Relaxed structures: Fm-3m YH2(111) on Fm-3m SrO(100)

6 cells of YH2(111) on 5 of SrO(100), with [10-1] along [011]; the film is strained by −0.8% and −4.6% in the plane and +1.0% along its normal. The learned potential PET-MAD placed the film on the substrate, for up to three pairs of terminations. DFT then relaxed up to 6 Å on each side of the interface, with the rest of the substrate held and the rest of the film rigid, and the same atoms of each slab alone.

The interface (48 H, 35 O, 35 Sr and 24 Y atoms), relaxed in r2SCAN+rVV10:
142
Lattice="3.6408 0 0 0 18.2039 0 0 0 43.2" pbc="T T F"
Sr 3.64 0 7.143
Sr 3.64 3.641 7.143
Sr 3.64 7.282 7.143
Sr 3.64 10.922 7.143
Sr 3.64 14.563 7.143
O 1.819 1.816 7.214
O 1.819 5.457 7.214
O 1.819 9.098 7.214
O 1.819 12.738 7.214
O 1.819 16.379 7.214
O 3.639 0.001 9.694
Sr 1.821 1.822 9.693
O 3.639 3.642 9.694
Sr 1.821 5.463 9.693
O 3.639 7.283 9.694
Sr 1.821 9.104 9.693
O 3.639 10.924 9.694
Sr 1.821 12.744 9.693
O 3.639 14.565 9.694
Sr 1.821 16.385 9.693
Sr 0 0 12.274
O 1.82 1.82 12.274
Sr 0 3.641 12.274
O 1.82 5.461 12.274
Sr 0 7.282 12.274
O 1.82 9.102 12.274
Sr 0 10.922 12.274
O 1.82 12.743 12.274
Sr 0 14.563 12.274
O 1.82 16.384 12.274
O 0 0 14.849
Sr 1.82 1.82 14.849
O 0 3.641 14.849
Sr 1.82 5.461 14.849
O 0 7.282 14.849
Sr 1.82 9.102 14.849
O 0 10.922 14.849
Sr 1.82 12.743 14.849
O 0 14.563 14.849
Sr 1.82 16.384 14.849
Sr 0 0 17.423
O 1.82 1.82 17.423
Sr 0 3.641 17.423
O 1.82 5.461 17.423
Sr 0 7.282 17.423
O 1.82 9.102 17.423
Sr 0 10.922 17.423
O 1.82 12.743 17.423
Sr 0 14.563 17.423
O 1.82 16.384 17.423
Sr 1.821 1.841 19.985
O 0 3.614 19.967
Sr 1.821 5.474 19.986
O 0.001 7.285 20.024
Sr 1.821 9.1 20.001
O 0 10.946 19.997
Sr 1.82 12.717 19.984
O 0 14.652 20.043
Sr 1.82 16.386 19.965
O 0.001 18.127 20.088
O 1.824 1.799 22.403
O 1.821 5.415 22.425
O 1.817 9.139 22.449
O 1.824 12.81 22.391
Sr 3.639 3.667 22.524
Sr 0.004 0.112 22.634
Sr 0.005 7.284 22.591
Sr 3.638 10.899 22.587
Sr 0.001 14.483 22.584
O 1.807 16.389 23.204
H 1.771 0.371 25.043
H 3.609 15.059 24.996
H 3.603 3.291 25.117
H 1.772 6.419 25.219
H 3.605 9.235 25.154
H 1.772 12.222 25.21
Y 1.789 16.338 25.439
Y 3.596 1.237 26.136
Y 1.78 4.297 26.102
Y 1.78 10.23 26.155
Y 3.597 13.229 26.173
Y 3.597 7.266 26.279
H 3.605 17.253 26.429
H 1.778 14.379 26.678
H 1.776 2.229 26.786
H 3.6 5.199 26.83
H 3.6 11.187 26.835
H 1.777 8.227 26.904
H 1.781 16.312 28.162
H 3.6 1.157 28.256
H 1.779 4.189 28.276
H 1.78 10.255 28.318
H 3.6 13.319 28.292
H 3.599 7.227 28.389
Y 3.602 17.288 28.933
Y 1.78 14.299 29.027
Y 1.78 2.133 29.066
Y 3.6 5.16 29.086
Y 1.779 8.214 29.125
Y 3.6 11.244 29.084
H 1.78 0.058 29.82
H 3.6 15.273 29.822
H 3.6 3.107 29.858
H 1.779 6.145 29.876
H 3.599 9.204 29.878
H 1.78 12.247 29.866
H 1.78 2.131 31.293
H 3.601 5.165 31.293
H 1.78 8.199 31.293
H 3.601 11.233 31.293
H 1.78 14.267 31.293
H 3.601 17.301 31.293
Y 1.779 0.081 32.075
Y 3.599 3.115 32.075
Y 1.779 6.149 32.075
Y 3.599 9.183 32.075
Y 1.779 12.217 32.075
Y 3.599 15.251 32.075
H 3.602 1.069 32.886
H 1.781 4.103 32.886
H 3.602 7.137 32.886
H 1.781 10.171 32.886
H 3.602 13.205 32.886
H 1.781 16.239 32.886
H 1.785 0.068 34.351
H 3.606 3.102 34.351
H 1.785 6.136 34.351
H 3.606 9.17 34.351
H 1.785 12.204 34.351
H 3.606 15.238 34.351
Y 3.608 1.051 35.077
Y 1.788 4.085 35.077
Y 3.608 7.119 35.077
Y 1.788 10.153 35.077
Y 3.608 13.187 35.077
Y 1.788 16.221 35.077
H 1.789 2.043 36.044
H 3.61 5.077 36.044
H 1.789 8.111 36.044
H 3.61 11.145 36.044
H 1.789 14.179 36.044
H 3.61 17.213 36.044

The strained slab of Fm-3m YH2(111) alone (48 H and 24 Y atoms), relaxed in r2SCAN+rVV10:
72
Lattice="3.6408 0 0 0 18.2039 0 0 0 24" pbc="T T F"
H 1.779 0.2 6.563
H 3.599 3.234 6.563
H 1.779 6.268 6.563
H 3.599 9.302 6.563
H 1.779 12.336 6.563
H 3.599 15.37 6.563
Y 3.599 1.19 7.55
Y 1.779 4.224 7.55
Y 3.599 7.258 7.55
Y 1.779 10.292 7.55
Y 3.599 13.326 7.55
Y 1.779 16.36 7.55
H 1.779 2.171 8.221
H 3.599 5.205 8.221
H 1.779 8.239 8.221
H 3.599 11.273 8.221
H 1.779 14.306 8.221
H 3.599 17.34 8.221
H 3.601 1.169 9.706
H 1.781 4.203 9.706
H 3.601 7.237 9.706
H 1.781 10.271 9.706
H 3.601 13.305 9.706
H 1.781 16.339 9.706
Y 1.781 2.15 10.491
Y 3.602 5.184 10.491
Y 1.781 8.218 10.491
Y 3.602 11.252 10.491
Y 1.781 14.286 10.491
Y 3.602 17.32 10.491
H 1.781 0.099 11.29
H 3.602 3.133 11.29
H 1.781 6.167 11.29
H 3.602 9.201 11.291
H 1.781 12.235 11.29
H 3.602 15.269 11.29
H 1.785 2.141 12.727
H 3.605 5.175 12.727
H 1.785 8.209 12.727
H 3.605 11.243 12.727
H 1.785 14.277 12.727
H 3.605 17.311 12.727
Y 1.784 0.091 13.51
Y 3.604 3.126 13.51
Y 1.784 6.16 13.51
Y 3.604 9.194 13.51
Y 1.784 12.227 13.51
Y 3.604 15.261 13.51
H 3.606 1.079 14.321
H 1.786 4.113 14.321
H 3.606 7.147 14.321
H 1.786 10.181 14.321
H 3.606 13.215 14.321
H 1.786 16.249 14.321
H 1.79 0.078 15.785
H 3.61 3.112 15.785
H 1.79 6.146 15.785
H 3.61 9.18 15.785
H 1.79 12.214 15.785
H 3.61 15.248 15.785
Y 3.613 1.062 16.511
Y 1.793 4.095 16.511
Y 3.613 7.129 16.511
Y 1.793 10.163 16.511
Y 3.613 13.197 16.511
Y 1.793 16.231 16.511
H 1.794 2.053 17.478
H 3.614 5.087 17.478
H 1.794 8.121 17.478
H 3.614 11.155 17.478
H 1.794 14.189 17.478
H 3.614 17.223 17.478
